Relaxed structures: Rb2AgCrI6

In Rb2AgCrI6, the spins of the Cr atoms were started parallel, alternating in sign from one plane of Cr to the next, or absent. Indices refer to the conventional cell of the ordered crystal (P-3m1). The atoms, the lattice and the sizes of the moments relaxed in each state.

Rb2AgCrI6 (P-3m1), spins ferromagnetic, relaxed in r2SCAN (VASP):
{"group": "P-3m1", "cell": {"a": 8.074, "c": 7.177}, "sites": [["Ag", "1a", 0, 0, 0], ["Cr", "1b", 0, 0, 0.5], ["I", "6i", 0.1623, 0.3246, 0.723], ["Rb", "2d", "1/3", "2/3", 0.2977]]}

Rb2AgCrI6 (P-3m1), spins ferromagnetic, relaxed in PBEsol (VASP):
{"group": "P-3m1", "cell": {"a": 7.89, "c": 7.024}, "sites": [["Ag", "1a", 0, 0, 0], ["Cr", "1b", 0, 0, 0.5], ["I", "6i", 0.1634, 0.3268, 0.7238], ["Rb", "2d", "1/3", "2/3", 0.294]]}

Rb2AgCrI6 (P-3m1), spins ferromagnetic, relaxed in LDA (SIESTA):
{"group": "P-3m1", "cell": {"a": 7.671, "c": 6.667}, "sites": [["Ag", "1a", 0, 0, 0], ["Cr", "1b", 0, 0, 0.5], ["I", "6i", 0.1694, 0.3389, 0.7272], ["Rb", "2d", "1/3", "2/3", 0.2664]]}

Rb2AgCrI6 (P-3m1), spins alternating (0001) planes, relaxed in r2SCAN (VASP):
{"group": "P-3m1", "cell": {"a": 8.077, "c": 7.178}, "sites": [["Ag", "1a", 0, 0, 0], ["Cr", "1b", 0, 0, 0.5], ["I", "6i", 0.1622, 0.3244, 0.277], ["Rb", "2d", "1/3", "2/3", 0.702]]}

Rb2AgCrI6 (P-3m1), spins alternating (0001) planes, relaxed in PBEsol (VASP):
{"group": "P-3m1", "cell": {"a": 7.892, "c": 7.025}, "sites": [["Ag", "1a", 0, 0, 0], ["Cr", "1b", 0, 0, 0.5], ["I", "6i", 0.1633, 0.3267, 0.7238], ["Rb", "2d", "1/3", "2/3", 0.2942]]}

Rb2AgCrI6 (started in P-3m1), spins alternating (10-10) planes, relaxed in r2SCAN (VASP):
{"group": "P2/m", "cell": {"a": 7.175, "b": 8.08, "c": 13.966, "beta": 90.03}, "sites": [["Ag", "1a", 0, 0, 0], ["Ag", "1f", 0, 0.5, 0.5], ["Cr", "1d", 0.5, 0, 0], ["Cr", "1h", 0.5, 0.5, 0.5], ["I", "2m", 0.2764, 0, 0.8375], ["I", "2n", 0.2764, 0.5, 0.3376], ["I", "4o", 0.2771, 0.2433, 0.0814], ["I", "4o", 0.2771, 0.2567, 0.5814], ["Rb", "2m", 0.2971, 0, 0.3334], ["Rb", "2n", 0.2974, 0.5, 0.8334]]}

Rb2AgCrI6 (started in P-3m1), spins alternating (10-10) planes, relaxed in PBEsol (VASP):
{"group": "P2/m", "cell": {"a": 7.021, "b": 7.898, "c": 13.637, "beta": 90.02}, "sites": [["Ag", "1a", 0, 0, 0], ["Ag", "1f", 0, 0.5, 0.5], ["Cr", "1d", 0.5, 0, 0], ["Cr", "1h", 0.5, 0.5, 0.5], ["I", "2m", 0.2758, 0, 0.8362], ["I", "2n", 0.2755, 0.5, 0.3364], ["I", "4o", 0.2763, 0.245, 0.082], ["I", "4o", 0.2765, 0.255, 0.5821], ["Rb", "2m", 0.2929, 0, 0.3336], ["Rb", "2n", 0.2935, 0.5, 0.8335]]}

Rb2AgCrI6 (started in P-3m1), spins alternating (10-11) planes, relaxed in r2SCAN (VASP):
{"group": "C2/m", "cell": {"a": 19.983, "b": 8.08, "c": 13.961, "beta": 134.1}, "sites": [["Ag", "4i", 0.25, 0.5, 0.7501], ["Cr", "2a", 0, 0, 0], ["Cr", "2d", 0, 0.5, 0.5], ["I", "4i", 0.1123, 0, 0.9498], ["I", "4i", 0.1124, 0.5, 0.45], ["I", "8j", 0.1111, 0.2567, 0.6925], ["I", "8j", 0.1112, 0.2433, 0.1925], ["Rb", "4i", 0.1012, 0.5, 0.9341], ["Rb", "4i", 0.1015, 0, 0.4344]]}

Rb2AgCrI6 (started in P-3m1), spins alternating (10-11) planes, relaxed in PBEsol (VASP):
{"group": "C2/m", "cell": {"a": 19.525, "b": 7.901, "c": 13.63, "beta": 134.02}, "sites": [["Ag", "4i", 0.25, 0.5, 0.7503], ["Cr", "2a", 0, 0, 0], ["Cr", "2d", 0, 0.5, 0.5], ["I", "4i", 0.1128, 0, 0.949], ["I", "4i", 0.113, 0.5, 0.4493], ["I", "8j", 0.1115, 0.2552, 0.6935], ["I", "8j", 0.1116, 0.2448, 0.1935], ["Rb", "4i", 0.1031, 0.5, 0.9362], ["Rb", "4i", 0.1037, 0, 0.4368]]}

Rb2AgCrI6 (P-3m1), no spin, relaxed in r2SCAN (VASP):
{"group": "P-3m1", "cell": {"a": 7.985, "c": 7.118}, "sites": [["Ag", "1a", 0, 0, 0], ["Cr", "1b", 0, 0, 0.5], ["I", "6i", 0.1617, 0.3234, 0.7217], ["Rb", "2d", "1/3", "2/3", 0.2862]]}

Rb2AgCrI6 (P-3m1), no spin, relaxed in PBEsol (VASP):
{"group": "P-3m1", "cell": {"a": 7.793, "c": 6.985}, "sites": [["Ag", "1a", 0, 0, 0], ["Cr", "1b", 0, 0, 0.5], ["I", "6i", 0.1631, 0.3262, 0.7223], ["Rb", "2d", "1/3", "2/3", 0.2828]]}

Rb2AgCrI6 (P-3m1), no spin, relaxed in LDA (SIESTA):
{"group": "P-3m1", "cell": {"a": 7.599, "c": 6.627}, "sites": [["Ag", "1a", 0, 0, 0], ["Cr", "1b", 0, 0, 0.5], ["I", "6i", 0.1691, 0.3381, 0.7258], ["Rb", "2d", "1/3", "2/3", 0.2544]]}
